Relaxed crystal structures

Y3BiSe2 (C2/m), relaxed in r2SCAN:
{"group": "C2/m", "cell": {"a": 7.286, "b": 12.614, "c": 7.313, "beta": 109.42}, "sites": [["Y", "4i", 0.275, 0, 0.274], ["Y", "8j", 0.2459, 0.3412, 0.2646], ["Bi", "4g", 0, 0.1641, 0], ["Se", "2b", 0, 0.5, 0], ["Se", "2c", 0, 0, 0.5], ["Se", "4h", 0, 0.6751, 0.5]]}

Tb3GeSe2 (Immm), relaxed in r2SCAN:
{"group": "Immm", "cell": {"a": 4.135, "b": 5.798, "c": 12.374}, "sites": [["Tb", "2a", 0, 0, 0], ["Tb", "4i", 0, 0, 0.3417], ["Ge", "2d", 0.5, 0, 0.5], ["Se", "4j", 0.5, 0, 0.1686]]}
